Relaxed point defects in Cd2CO4 (Pnma)

Each is one defect in a periodic cell, named by the atoms that it adds and removes. Nearby atoms may have rearranged, and its site needn't be the most stable one. Unless it was free, the lattice is the bulk crystal's, which may come from another functional.

One O vacancy (C12Cd24O47, charge +2), loosely relaxed in r2SCAN:
83
Lattice="0 0 9.5662 10.222 0 0 0 11.1125 0" pbc="T T T"
O 2.457 0.938 0.012
O 8.038 2.666 0.016
O 2.345 4.546 0.032
O 2.35 8.398 0.032
O 8.035 10.287 0.016
Cd 4.01 6.485 0.723
Cd 4.08 2.765 0.758
Cd 4.08 10.204 0.757
C 8.439 6.492 1.086
O 9.73 6.487 1.065
O 5.181 0.928 1.244
C 8.548 2.618 1.203
O 5.126 4.642 1.197
O 5.13 8.33 1.195
C 8.559 10.348 1.197
O 9.849 10.397 1.346
O 9.834 2.562 1.375
Cd 1.097 0.924 1.746
Cd 0.944 4.638 1.696
Cd 0.953 8.327 1.704
O 7.766 2.653 2.235
O 7.759 6.495 2.178
O 7.788 10.332 2.236
O 2.545 2.532 2.614
O 2.604 6.49 2.586
O 2.546 10.413 2.614
Cd 6.073 0.929 3.104
Cd 5.984 4.672 3.065
Cd 5.99 8.292 3.071
O 4.547 2.795 3.615
O 0.07 4.628 3.563
O 0.067 8.339 3.565
O 4.549 10.168 3.621
C 3.285 2.625 3.681
C 3.286 6.486 3.678
O 4.573 6.48 3.701
C 3.284 10.327 3.682
Cd 9.161 6.483 4.011
Cd 8.985 2.952 4.078
Cd 8.981 10.015 4.086
O 7.635 0.935 4.703
O 7.429 4.604 4.705
O 7.435 8.349 4.706
O 2.663 6.488 4.837
O 2.717 2.554 4.859
O 2.713 10.39 4.859
Cd 1.052 4.642 5.532
Cd 1.054 8.321 5.532
Cd 1.125 0.924 5.609
O 5.704 0.927 5.8
O 10.161 2.702 5.843
C 6.981 0.932 5.857
O 5.561 4.617 5.913
C 6.839 4.576 5.89
O 5.564 8.345 5.911
C 6.843 8.377 5.891
O 10.161 10.262 5.855
O 10.132 6.48 6.004
Cd 4.159 2.742 6.544
Cd 4.123 6.485 6.481
Cd 4.166 10.222 6.538
O 7.574 4.51 6.946
O 7.577 8.43 6.947
O 7.648 0.933 6.963
O 2.574 0.932 7.351
O 2.425 4.495 7.357
O 2.432 8.439 7.357
Cd 9.248 2.732 7.749
Cd 9.259 10.227 7.763
Cd 9.268 6.482 7.871
O 5.017 6.484 8.33
O 0.567 0.925 8.376
C 1.855 0.932 8.428
O 5.144 2.761 8.362
O 0.437 4.511 8.438
C 1.728 4.514 8.443
O 0.443 8.434 8.435
C 1.734 8.427 8.443
O 5.14 10.205 8.358
Cd 6.155 4.657 8.801
Cd 6.157 8.314 8.799
Cd 6.239 0.924 8.861
O 7.811 6.493 9.497

One O vacancy (C12Cd24O47, charge +1, atomic moments summing to 0.6 μB), loosely relaxed in r2SCAN:
83
Lattice="0 0 9.5662 10.222 0 0 0 11.1125 0" pbc="T T T"
O 2.36 4.586 0.022
O 2.362 8.357 0.023
O 2.241 0.937 0.136
Cd 4.016 2.747 0.742
Cd 4.056 6.481 0.737
Cd 4.021 10.218 0.74
C 8.517 2.692 1.139
C 8.454 6.498 1.086
O 9.742 6.49 1.08
C 8.521 10.274 1.139
O 5.153 0.926 1.226
O 9.804 2.665 1.217
O 5.134 4.61 1.202
O 5.135 8.356 1.2
O 9.808 10.304 1.21
Cd 0.967 4.624 1.687
Cd 0.971 8.342 1.699
Cd 0.955 0.926 2.082
O 7.782 2.679 2.209
O 7.764 6.503 2.176
O 7.789 10.295 2.21
O 2.612 2.671 2.625
O 2.643 6.501 2.585
O 2.614 10.303 2.623
Cd 6.039 4.638 3.049
Cd 6.05 8.328 3.047
Cd 6.075 0.928 3.071
O 0.067 4.618 3.551
O 0.067 8.355 3.553
C 3.339 2.709 3.697
O 4.613 2.788 3.661
C 3.333 6.495 3.673
O 4.62 6.485 3.685
O 4.614 10.177 3.663
C 3.34 10.263 3.697
Cd 9.097 2.83 4.021
Cd 9.17 6.485 3.994
Cd 9.093 10.134 4.028
O 7.568 0.921 4.709
O 7.471 4.554 4.708
O 7.477 8.381 4.708
O 2.711 6.499 4.832
O 2.741 2.66 4.866
O 2.741 10.319 4.865
Cd 1.111 0.926 5.547
Cd 1.067 4.639 5.523
Cd 1.064 8.321 5.523
O 5.654 0.918 5.844
C 6.932 0.92 5.871
O 10.176 2.728 5.877
O 5.588 4.609 5.902
C 6.868 4.561 5.882
O 5.593 8.347 5.902
C 6.873 8.379 5.882
O 10.176 10.232 5.884
O 10.144 6.479 5.979
Cd 4.162 6.482 6.479
Cd 4.128 2.74 6.564
Cd 4.136 10.218 6.557
O 7.62 0.919 6.964
O 7.586 4.521 6.953
O 7.592 8.407 6.953
O 2.446 4.549 7.349
O 2.451 8.383 7.349
O 2.448 0.927 7.459
Cd 9.251 2.738 7.767
Cd 9.256 6.48 7.847
Cd 9.256 10.215 7.78
O 5.062 6.484 8.334
O 0.41 0.919 8.406
O 5.104 2.756 8.374
O 0.456 4.559 8.419
C 1.744 4.562 8.432
O 0.46 8.384 8.416
C 1.748 8.377 8.432
O 5.101 10.205 8.369
C 1.695 0.928 8.52
Cd 6.166 4.631 8.81
Cd 6.17 8.339 8.808
Cd 6.22 0.923 8.855
O 7.94 2.737 9.54
O 7.83 6.501 9.497
O 7.939 10.222 9.542

One Cd vacancy (C12Cd23O48, charge -2), loosely relaxed in r2SCAN:
83
Lattice="0 0 9.5662 10.222 0 0 0 11.1125 0" pbc="T T T"
O 2.374 4.662 0.06
O 2.371 8.288 0.061
Cd 3.983 2.743 0.748
Cd 3.982 10.228 0.747
Cd 4.064 6.487 0.797
O 9.655 2.942 1.013
O 9.656 10.009 1.006
C 8.396 2.828 1.072
C 8.459 6.49 1.108
O 9.734 6.481 1.142
C 8.397 10.12 1.069
O 5.163 4.609 1.201
O 5.158 8.363 1.197
O 5.133 0.929 1.253
Cd 0.972 4.571 1.757
Cd 0.98 8.39 1.765
O 7.725 2.804 2.183
O 7.727 6.496 2.176
O 7.73 10.141 2.182
O 2.759 3.171 2.624
O 2.62 6.493 2.593
O 2.763 9.791 2.624
Cd 6.122 4.613 3.028
Cd 6.126 8.357 3.015
Cd 6.05 0.927 3.086
O 0.255 0.93 3.579
O 10.207 4.646 3.572
O 4.621 6.486 3.634
O 10.204 8.326 3.58
O 4.68 2.8 3.745
C 3.406 3.017 3.71
C 3.338 6.49 3.667
C 3.41 9.943 3.71
O 4.683 10.167 3.748
Cd 9.312 2.682 3.901
Cd 9.311 10.292 3.904
Cd 9.12 6.483 4.045
O 7.489 0.938 4.73
O 7.45 4.759 4.746
O 7.447 8.203 4.745
O 2.733 6.49 4.828
O 2.774 3.084 4.856
O 2.778 9.868 4.856
Cd 1.027 4.615 5.532
Cd 1.024 8.354 5.54
Cd 0.985 0.931 5.591
O 5.593 0.932 5.9
C 6.884 0.937 5.893
O 5.563 4.659 5.932
C 6.845 4.721 5.903
C 6.845 8.243 5.904
O 5.563 8.309 5.936
O 10.088 2.817 6.028
O 10.195 6.482 5.992
O 10.09 10.157 6.032
Cd 4.136 2.761 6.515
Cd 4.08 6.483 6.542
Cd 4.14 10.208 6.507
O 7.574 0.943 6.976
O 7.555 4.744 6.983
O 7.557 8.22 6.982
O 2.559 0.943 7.2
O 2.47 4.675 7.387
O 2.472 8.276 7.388
Cd 9.206 6.482 7.805
Cd 9.322 2.754 7.945
Cd 9.335 10.211 7.957
O 0.612 0.932 8.32
C 1.905 0.94 8.362
O 5.041 2.779 8.365
O 0.482 4.686 8.45
O 5.035 6.483 8.376
O 0.483 8.276 8.444
O 5.033 10.194 8.362
C 1.765 4.677 8.467
C 1.765 8.277 8.467
Cd 6.152 0.925 8.84
Cd 6.147 4.624 8.801
Cd 6.142 8.349 8.799
O 2.547 0.945 9.453
O 7.741 2.718 9.493
O 7.85 6.494 9.51
O 7.739 10.229 9.492

One Cd vacancy (C12Cd23O48, charge -1, atomic moments summing to 0.8 μB), loosely relaxed in r2SCAN:
83
Lattice="0 0 9.5662 10.222 0 0 0 11.1125 0" pbc="T T T"
O 2.346 4.662 0.038
O 2.345 8.289 0.039
Cd 3.978 2.742 0.739
Cd 3.974 10.227 0.733
Cd 4.053 6.485 0.765
C 8.426 2.788 1.096
O 9.684 2.871 1.105
C 8.467 6.497 1.105
O 9.745 6.48 1.124
O 9.682 10.069 1.097
C 8.424 10.165 1.096
O 5.141 4.607 1.199
O 5.134 8.366 1.194
O 5.125 0.924 1.251
Cd 0.981 4.549 1.747
Cd 0.989 8.399 1.755
O 7.706 2.762 2.185
O 7.747 6.507 2.182
O 7.709 10.192 2.187
O 2.73 3.061 2.636
O 2.633 6.487 2.593
O 2.738 9.884 2.637
Cd 6.077 4.616 3.033
Cd 6.082 8.351 3.021
Cd 6.055 0.929 3.091
O 0.1 0.927 3.625
O 0.021 4.646 3.576
O 4.63 6.483 3.647
O 0.023 8.324 3.585
C 3.382 2.926 3.72
C 3.345 6.478 3.667
C 3.385 10.022 3.723
O 4.666 2.785 3.768
O 4.667 10.18 3.774
Cd 9.144 2.812 3.957
Cd 9.136 6.484 4.032
Cd 9.143 10.158 3.964
O 7.541 0.958 4.723
O 7.465 4.674 4.727
O 7.46 8.295 4.726
O 2.74 6.465 4.832
O 2.736 2.928 4.868
O 2.738 10.006 4.87
Cd 1.055 4.622 5.526
Cd 1.048 8.344 5.539
Cd 1.052 0.928 5.604
O 5.647 0.939 5.891
C 6.931 0.953 5.892
O 10.12 2.762 5.948
O 5.587 4.652 5.928
C 6.868 4.662 5.897
O 5.584 8.317 5.93
C 6.866 8.306 5.897
O 10.181 6.479 5.994
O 10.113 10.212 5.959
Cd 4.152 2.759 6.519
Cd 4.107 6.484 6.537
Cd 4.16 10.216 6.51
O 7.622 0.963 6.976
O 7.588 4.658 6.97
O 7.587 8.308 6.969
O 2.556 0.941 7.237
O 2.462 4.651 7.367
O 2.467 8.302 7.368
Cd 9.223 6.483 7.824
Cd 9.308 2.731 7.881
Cd 9.321 10.235 7.9
O 0.578 0.93 8.307
C 1.874 0.937 8.382
O 5.064 2.769 8.365
O 0.463 4.607 8.405
C 1.748 4.64 8.443
O 5.066 6.482 8.364
C 1.751 8.314 8.442
O 0.466 8.353 8.4
O 5.06 10.21 8.359
Cd 6.162 4.619 8.811
Cd 6.158 8.355 8.807
Cd 6.187 0.93 8.856
O 2.486 0.939 9.489
O 7.805 2.716 9.497
O 7.85 6.505 9.51
O 7.8 10.25 9.499

One C vacancy (C11Cd24O48, charge -4), loosely relaxed in r2SCAN:
83
Lattice="0 0 9.5662 10.222 0 0 0 11.1125 0" pbc="T T T"
O 8.045 3.585 0.004
O 8.046 9.372 0.007
O 2.256 4.884 0.094
O 2.253 8.059 0.096
O 2.519 0.921 0.334
Cd 3.977 2.553 0.659
Cd 4.005 6.481 0.707
Cd 3.986 10.412 0.663
C 8.534 3.272 1.149
O 4.959 4.55 1.148
C 8.385 6.483 1.13
O 9.664 6.48 1.133
O 4.959 8.418 1.149
C 8.537 9.69 1.15
Cd 0.587 0.926 1.19
O 5.471 0.926 1.237
O 9.803 3.063 1.26
O 9.806 9.897 1.258
Cd 1.065 4.71 1.92
Cd 1.066 8.249 1.922
O 7.778 3.166 2.195
O 7.681 6.488 2.219
O 7.782 9.8 2.196
O 2.712 3.189 2.642
O 2.628 6.479 2.625
O 2.717 9.762 2.648
Cd 6.055 4.628 2.917
Cd 6.056 8.339 2.918
O 0.182 0.919 3.341
Cd 5.815 0.931 3.253
O 4.667 2.867 3.701
C 3.408 3.208 3.714
O 10.183 4.699 3.684
C 3.325 6.48 3.719
O 4.609 6.479 3.691
O 10.185 8.265 3.686
C 3.41 9.754 3.721
O 4.668 10.1 3.708
Cd 9.267 2.722 3.921
Cd 9.261 10.24 3.925
Cd 9.023 6.481 4.175
O 7.706 0.938 4.529
O 7.343 4.803 4.699
O 7.349 8.184 4.7
O 2.911 3.567 4.845
O 2.703 6.485 4.855
O 2.913 9.398 4.854
Cd 1.162 0.925 5.325
O 5.777 0.934 5.595
Cd 1.006 4.619 5.64
Cd 1.006 8.343 5.641
C 7.061 0.942 5.682
C 6.802 4.725 5.89
C 6.807 8.255 5.891
O 10.17 2.704 5.97
O 5.526 4.625 5.984
O 5.531 8.34 5.984
O 10.168 10.26 5.972
O 10.16 6.482 6.103
O 3 0.925 6.26
Cd 4.079 6.479 6.534
Cd 4.193 2.646 6.565
Cd 4.2 10.331 6.559
O 7.685 0.951 6.78
O 7.566 4.743 6.923
O 7.573 8.247 6.924
O 2.494 4.717 7.45
O 2.491 8.218 7.451
Cd 9.354 2.624 7.892
Cd 9.157 6.477 7.909
Cd 9.341 10.331 7.89
O 5.095 6.484 8.338
O 5.297 2.627 8.366
O 0.452 4.594 8.375
O 0.45 8.351 8.376
O 5.298 10.339 8.361
C 1.724 4.731 8.485
C 1.721 8.21 8.486
Cd 6.106 4.598 8.799
Cd 6.109 8.363 8.8
Cd 6.654 0.932 8.957
O 9.02 0.92 9.174
O 7.753 6.482 9.556

One C vacancy (C11Cd24O48, charge -3, atomic moments summing to 0.9 μB), relaxed in r2SCAN:
83
Lattice="0 0 9.5662 10.222 0 0 0 11.1125 0" pbc="T T T"
O 8.027 3.572 0.032
O 8.031 9.385 0.037
O 2.305 4.793 0.08
O 2.293 8.126 0.083
O 2.461 0.913 0.323
Cd 4.037 2.642 0.671
Cd 4 6.483 0.694
Cd 4.036 10.328 0.669
C 8.421 6.49 1.118
O 9.703 6.485 1.11
Cd 0.461 0.926 1.211
O 5.367 0.93 1.201
C 8.513 3.232 1.168
O 5.013 4.596 1.166
O 5.012 8.376 1.164
C 8.517 9.73 1.171
O 9.788 3.055 1.284
O 9.793 9.909 1.286
Cd 1.07 4.71 1.891
Cd 1.069 8.251 1.899
O 7.755 3.064 2.208
O 7.725 6.497 2.212
O 7.76 9.896 2.211
O 2.705 3.09 2.58
O 2.642 6.484 2.612
O 2.711 9.859 2.582
Cd 6.081 4.64 2.941
Cd 6.078 8.33 2.94
Cd 5.915 0.926 3.176
O 0.243 0.924 3.395
O 4.671 2.827 3.636
O 4.673 10.141 3.645
C 3.402 3.092 3.66
O 10.211 4.691 3.671
C 3.337 6.479 3.709
O 4.618 6.484 3.697
O 10.214 8.277 3.678
C 3.406 9.859 3.663
Cd 9.279 2.719 3.94
Cd 9.272 10.246 3.944
Cd 9.056 6.484 4.169
O 7.655 0.942 4.55
O 7.37 4.786 4.7
O 7.375 8.198 4.701
O 2.863 3.352 4.805
O 2.707 6.469 4.845
O 2.87 9.584 4.806
Cd 1.195 0.929 5.425
O 5.705 0.937 5.594
Cd 1.024 4.614 5.631
Cd 1.019 8.355 5.637
C 6.988 0.949 5.695
C 6.812 4.697 5.883
C 6.818 8.28 5.884
O 10.162 2.706 5.978
O 5.535 4.592 5.96
O 5.538 8.367 5.961
O 10.153 10.26 5.978
O 10.184 6.483 6.101
Cd 4.104 6.482 6.5
Cd 4.15 2.644 6.578
Cd 4.165 10.322 6.573
O 2.852 0.923 6.72
O 7.615 0.967 6.792
O 7.568 4.715 6.924
O 7.573 8.273 6.926
O 2.519 4.655 7.428
O 2.513 8.273 7.431
Cd 9.3 2.647 7.878
Cd 9.19 6.479 7.908
Cd 9.299 10.313 7.881
O 5.082 6.483 8.317
O 5.274 2.652 8.375
O 0.479 4.581 8.374
O 0.475 8.373 8.372
O 5.284 10.314 8.372
C 1.753 4.676 8.471
C 1.747 8.258 8.472
Cd 6.128 4.625 8.792
Cd 6.125 8.342 8.789
Cd 6.614 0.928 8.937
O 9.007 0.925 9.156
O 7.783 6.485 9.547

One interstitial O atom (C12Cd24O49, charge -2), loosely relaxed in r2SCAN:
85
Lattice="0 0 9.5662 10.222 0 0 0 11.1125 0" pbc="T T T"
O 2.377 4.617 0.041
O 8.055 5.713 -0.001
O 2.322 8.446 0.044
O 2.342 0.998 0.082
Cd 3.99 2.785 0.734
O 8.071 7.904 0.654
Cd 3.983 6.512 0.791
Cd 4.001 10.193 0.757
C 8.376 6.625 1.016
C 8.446 2.707 1.105
O 9.734 2.745 1.1
O 9.77 10.349 1.115
C 8.485 10.431 1.11
O 5.091 0.94 1.196
O 5.026 4.631 1.23
O 9.76 6.508 1.27
O 5.037 8.364 1.267
Cd 0.772 4.689 1.592
Cd 0.676 8.372 1.563
Cd 1.043 0.968 1.852
O 7.756 2.726 2.194
O 7.664 6.301 2.245
O 7.79 10.421 2.199
O 2.647 2.696 2.622
O 2.605 6.523 2.639
O 2.64 10.337 2.632
Cd 6.464 8.224 2.756
Cd 6.063 0.917 3.022
Cd 6.148 4.662 2.967
O 0.134 4.576 3.584
O 0.058 8.406 3.574
O 0.029 0.951 3.658
C 3.356 2.73 3.695
O 4.637 2.768 3.69
C 3.338 6.51 3.695
O 4.613 6.469 3.684
O 4.633 10.242 3.696
C 3.359 10.277 3.703
Cd 9.253 6.47 3.856
Cd 9.148 2.799 4.082
Cd 9.147 10.214 4.094
O 7.446 0.928 4.726
O 7.436 4.383 4.72
O 7.478 8.515 4.703
O 2.739 2.729 4.857
O 2.731 6.54 4.881
O 2.737 10.244 4.87
Cd 1.034 8.298 5.534
Cd 1.075 0.929 5.6
Cd 1.051 4.67 5.564
O 5.57 0.931 5.933
C 6.854 0.931 5.893
C 6.835 4.498 5.875
O 5.556 4.641 5.886
O 5.582 8.323 5.866
C 6.86 8.418 5.853
O 10.198 2.797 6.045
O 10.032 6.478 5.966
O 10.196 10.177 6.05
Cd 4.139 2.8 6.517
Cd 4.208 6.508 6.503
Cd 4.166 10.141 6.516
O 7.562 8.418 6.941
O 7.575 0.933 6.961
O 7.533 4.47 6.955
O 2.517 0.961 7.416
O 2.502 4.636 7.361
O 2.451 8.341 7.367
Cd 9.135 6.432 7.848
Cd 9.199 2.787 7.851
Cd 9.207 10.168 7.863
O 0.491 0.941 8.398
O 5.069 2.813 8.356
O 0.507 4.629 8.412
C 1.788 4.626 8.439
O 5.052 6.522 8.396
O 0.453 8.298 8.418
C 1.738 8.362 8.443
O 5.085 10.139 8.369
C 1.764 0.967 8.47
Cd 6.125 0.934 8.805
Cd 6.175 4.653 8.891
Cd 6.255 8.317 8.924
O 7.826 2.636 9.527
O 7.882 10.571 9.534

One interstitial O atom (C12Cd24O49, charge -1, atomic moments summing to 0.9 μB), loosely relaxed in r2SCAN:
85
Lattice="0 0 9.5662 10.222 0 0 0 11.1125 0" pbc="T T T"
O 2.368 4.686 0.047
O 2.354 0.955 0.067
O 2.355 8.35 0.059
O 8.179 5.4 0.213
O 8.168 7.656 0.255
Cd 4.002 6.513 0.734
Cd 3.99 2.803 0.764
Cd 3.984 10.225 0.765
C 8.394 6.517 1.014
C 8.463 2.686 1.102
O 9.75 2.758 1.123
O 9.758 10.239 1.12
C 8.473 10.321 1.114
O 5.098 0.952 1.208
O 5.053 4.66 1.218
O 5.071 8.374 1.2
O 9.774 6.53 1.336
Cd 0.803 4.676 1.626
Cd 0.867 8.348 1.707
Cd 0.993 0.946 1.788
O 7.756 2.721 2.182
O 7.633 6.491 2.212
O 7.769 10.28 2.196
O 2.606 2.734 2.611
O 2.632 6.576 2.625
O 2.595 10.247 2.606
Cd 6.188 4.723 2.944
Cd 6.219 8.289 2.93
Cd 6.069 0.946 3.039
O 0.018 0.947 3.613
O 4.616 2.804 3.643
O 0.086 4.643 3.595
O 0.066 8.382 3.632
O 4.608 10.201 3.63
C 3.337 2.761 3.678
O 4.628 6.531 3.689
C 3.345 6.551 3.695
C 3.33 10.232 3.673
Cd 9.146 6.509 3.924
Cd 9.155 2.8 4.048
Cd 9.145 10.217 4.085
O 7.453 0.907 4.724
O 7.462 4.478 4.712
O 7.467 8.452 4.72
O 2.737 2.745 4.849
O 2.732 10.252 4.843
O 2.733 6.542 4.871
Cd 1.075 0.947 5.552
Cd 1.017 4.711 5.589
Cd 1.003 8.297 5.616
O 5.554 0.933 5.897
C 6.841 0.922 5.884
C 6.84 4.528 5.865
O 5.56 4.64 5.865
O 5.564 8.37 5.885
C 6.847 8.427 5.874
O 10.195 2.816 6.008
O 9.972 6.492 6.026
O 10.196 10.201 6.041
Cd 4.138 2.817 6.517
Cd 4.208 6.507 6.506
Cd 4.128 10.194 6.51
O 7.546 0.926 6.961
O 7.529 4.47 6.95
O 7.548 8.454 6.956
O 2.49 0.969 7.395
O 2.494 4.711 7.366
O 2.506 8.312 7.381
Cd 9.22 2.806 7.836
Cd 9.242 10.196 7.872
Cd 9.105 6.492 7.959
O 0.481 0.971 8.422
O 5.048 2.83 8.372
O 0.497 4.659 8.414
C 1.777 4.683 8.442
O 5.165 6.507 8.377
O 0.496 8.324 8.399
C 1.774 8.33 8.45
O 5.054 10.185 8.376
C 1.759 0.965 8.461
Cd 6.148 0.956 8.824
Cd 6.23 4.613 8.899
Cd 6.24 8.403 8.88
O 7.867 2.548 9.518
O 7.87 10.479 9.534

One interstitial Cd atom (C12Cd25O48, charge +2), loosely relaxed in r2SCAN:
85
Lattice="0 0 9.5662 10.222 0 0 0 11.1125 0" pbc="T T T"
O 2.393 0.989 0.058
O 2.333 4.624 0.085
O 2.392 8.288 0.058
Cd 3.638 10.188 0.556
Cd 3.984 2.841 0.766
Cd 3.984 6.431 0.77
O 10.217 10.183 0.939
C 8.956 10.179 1.001
C 8.349 2.713 1.118
O 9.631 2.719 1.104
O 9.635 6.542 1.1
C 8.353 6.559 1.117
O 5.171 4.634 1.239
Cd 6.293 10.187 1.236
O 5.161 0.918 1.258
O 5.168 8.35 1.253
Cd 0.801 4.628 1.662
Cd 1.028 1.026 1.791
Cd 1.035 8.233 1.8
O 8.285 10.178 2.112
O 7.66 2.72 2.21
O 7.666 6.557 2.21
O 2.612 2.799 2.593
O 2.619 6.478 2.593
O 2.699 10.174 2.603
Cd 6.141 4.632 3.049
Cd 5.865 1.179 3.271
Cd 5.875 8.081 3.26
O 10.178 4.627 3.538
O 0.082 0.96 3.612
O 0.079 8.294 3.618
O 4.744 10.182 3.59
C 3.25 2.855 3.706
C 3.256 6.42 3.707
C 3.446 10.18 3.658
O 4.539 2.906 3.764
O 4.545 6.359 3.767
Cd 9.118 2.757 4.03
Cd 9.12 6.495 4.034
Cd 9.282 10.183 4.109
O 7.478 0.876 4.737
O 7.479 8.396 4.738
O 2.604 2.864 4.839
O 7.458 4.618 4.774
O 2.608 6.417 4.839
O 2.879 10.184 4.825
Cd 1.111 1.005 5.559
Cd 0.915 4.629 5.552
Cd 1.107 8.249 5.565
C 6.874 0.879 5.894
O 5.581 0.951 5.911
C 6.846 4.621 5.935
O 5.583 8.314 5.915
C 6.877 8.389 5.895
O 10.085 2.765 6.017
O 5.564 4.627 5.956
O 10.083 6.486 6.023
O 0.176 10.187 5.977
Cd 4.038 2.871 6.502
Cd 4.044 6.394 6.491
Cd 4.166 10.187 6.593
O 7.565 0.818 6.981
O 7.556 4.616 7.016
O 7.568 8.451 6.982
O 2.567 0.905 7.385
O 2.365 4.618 7.398
O 2.568 8.376 7.386
Cd 9.293 10.185 7.673
Cd 9.211 2.787 7.892
Cd 9.222 6.466 7.9
O 0.541 1.017 8.374
C 1.805 0.975 8.432
O 4.917 2.865 8.366
O 4.915 6.4 8.364
O 0.543 8.242 8.371
C 1.806 8.298 8.432
O 0.412 4.624 8.539
C 1.699 4.622 8.498
O 5.145 10.192 8.493
Cd 6.059 1.105 8.669
Cd 6.063 8.165 8.672
Cd 6.166 4.631 8.836
O 7.727 2.717 9.522
O 7.729 6.561 9.522
O 8.214 10.177 9.486

One interstitial Cd atom (C12Cd25O48, charge +1, atomic moments summing to 0.6 μB), loosely relaxed in r2SCAN:
85
Lattice="0 0 9.5662 10.222 0 0 0 11.1125 0" pbc="T T T"
O 2.383 1.017 0.047
O 2.38 8.26 0.049
O 2.328 4.643 0.078
Cd 3.656 10.194 0.562
Cd 3.995 2.83 0.771
Cd 3.994 6.441 0.769
O 0.058 10.188 0.9
C 9.017 10.187 0.984
C 8.361 2.738 1.115
O 9.643 2.722 1.102
C 8.358 6.538 1.116
O 9.64 6.541 1.102
O 5.165 4.636 1.237
O 5.116 0.902 1.267
O 5.128 8.362 1.259
Cd 6.33 10.192 1.268
Cd 0.822 4.63 1.677
Cd 1.046 1.03 1.796
Cd 1.046 8.231 1.807
O 8.37 10.189 2.1
O 7.67 2.753 2.204
O 7.667 6.53 2.206
O 2.601 2.856 2.597
O 2.605 6.401 2.598
O 2.681 10.16 2.628
Cd 6.147 4.625 3.049
Cd 5.833 1.151 3.28
Cd 5.844 8.097 3.269
O 10.162 4.631 3.536
O 0.091 0.967 3.609
O 0.087 8.293 3.612
C 3.246 2.897 3.707
C 3.249 6.365 3.708
C 3.402 10.174 3.698
O 4.699 10.175 3.671
O 4.535 2.925 3.76
O 4.538 6.332 3.763
Cd 9.113 2.753 4.025
Cd 9.112 6.504 4.026
Cd 9.275 10.187 4.139
O 7.488 0.852 4.739
O 7.485 8.394 4.736
O 2.603 2.904 4.842
O 7.468 4.595 4.772
O 2.605 6.366 4.842
O 2.81 10.186 4.857
Cd 1.114 1.005 5.554
Cd 0.9 4.633 5.551
Cd 1.104 8.253 5.56
C 6.885 0.883 5.895
O 5.592 0.974 5.91
O 5.571 4.628 5.946
C 6.853 4.609 5.93
O 5.588 8.286 5.908
C 6.882 8.37 5.893
O 10.079 2.766 6.011
O 10.069 6.492 6.014
O 0.18 10.189 5.984
Cd 4.042 2.877 6.501
Cd 4.05 6.388 6.495
Cd 4.164 10.188 6.576
O 7.572 0.823 6.985
O 7.559 4.604 7.013
O 7.57 8.43 6.981
O 2.555 0.952 7.377
O 2.352 4.634 7.393
O 2.554 8.325 7.379
Cd 9.313 10.19 7.641
Cd 9.204 2.79 7.876
Cd 9.207 6.472 7.885
O 0.528 1.036 8.364
C 1.793 1.008 8.424
O 4.933 2.866 8.361
O 4.933 6.402 8.358
O 0.527 8.237 8.361
C 1.792 8.267 8.425
O 0.403 4.641 8.536
C 1.69 4.639 8.495
O 5.138 10.19 8.465
Cd 6.055 1.087 8.693
Cd 6.058 8.181 8.69
Cd 6.171 4.634 8.84
O 7.738 2.75 9.52
O 7.734 6.533 9.521
O 8.259 10.185 9.479

One interstitial C atom (C13Cd24O48, charge +4), loosely relaxed in r2SCAN:
85
Lattice="0 0 9.5662 10.222 0 0 0 11.1125 0" pbc="T T T"
O 2.439 0.858 0.135
O 2.284 4.628 0.055
O 2.445 8.405 0.135
O 7.547 10.175 0.101
C 6.04 10.182 0.348
Cd 3.828 2.937 0.728
Cd 3.825 6.332 0.718
Cd 3.615 10.192 0.811
O 9.596 10.199 0.843
O 5.69 0.232 0.976
O 5.68 9.024 0.978
C 8.362 2.678 1.085
O 9.642 2.697 1.118
C 8.367 6.598 1.083
O 9.646 6.58 1.112
C 8.375 10.188 1.19
O 5.124 4.641 1.286
Cd 0.693 4.636 1.582
Cd 0.901 0.954 1.768
Cd 0.908 8.317 1.772
O 7.627 2.57 2.136
O 7.635 6.707 2.135
O 7.869 10.187 2.335
O 2.655 2.555 2.542
O 2.665 6.731 2.54
O 2.577 10.188 2.723
Cd 6.106 0.873 3.052
Cd 6.008 4.631 3.148
Cd 6.107 8.397 3.051
O 4.672 2.559 3.544
O 10.163 4.636 3.491
O 0.01 0.887 3.615
C 3.38 2.603 3.61
C 3.384 6.681 3.611
O 4.676 6.711 3.554
O 0.009 8.378 3.615
O 4.666 10.195 3.575
C 3.38 10.19 3.744
Cd 9.135 2.744 4.01
Cd 9.133 6.522 4.01
Cd 9.178 10.189 4.259
O 7.475 4.598 4.748
O 7.435 0.782 4.792
O 2.792 2.721 4.764
O 2.789 6.575 4.763
O 7.436 8.457 4.787
O 2.872 10.187 4.931
Cd 1.026 4.631 5.426
Cd 1.111 0.925 5.563
Cd 1.113 8.337 5.562
O 5.511 4.619 5.796
C 6.809 4.602 5.874
C 6.929 0.821 5.978
O 10.217 2.779 5.953
O 10.211 6.482 5.956
C 6.928 8.428 5.972
O 5.637 0.857 6.148
O 5.636 8.399 6.139
O 0.087 10.187 6.142
Cd 4.07 2.845 6.494
Cd 4.083 6.416 6.475
Cd 4.224 10.188 6.683
O 7.716 0.851 7.01
O 7.443 4.588 6.992
O 7.712 8.4 7.006
O 2.369 4.627 7.365
O 2.632 0.769 7.453
O 2.633 8.504 7.454
Cd 9.274 2.806 7.785
Cd 9.288 6.475 7.802
Cd 9.358 10.195 7.975
O 0.612 1.014 8.445
O 4.83 2.919 8.425
C 1.677 4.629 8.439
O 4.832 6.339 8.412
O 0.613 8.266 8.45
C 1.871 0.878 8.488
O 0.393 4.635 8.484
C 1.875 8.394 8.489
Cd 6.201 1.336 8.578
Cd 6.201 7.926 8.578
O 5.537 10.186 8.635
Cd 6.2 4.63 8.923
O 7.797 2.797 9.46
O 7.797 6.475 9.459
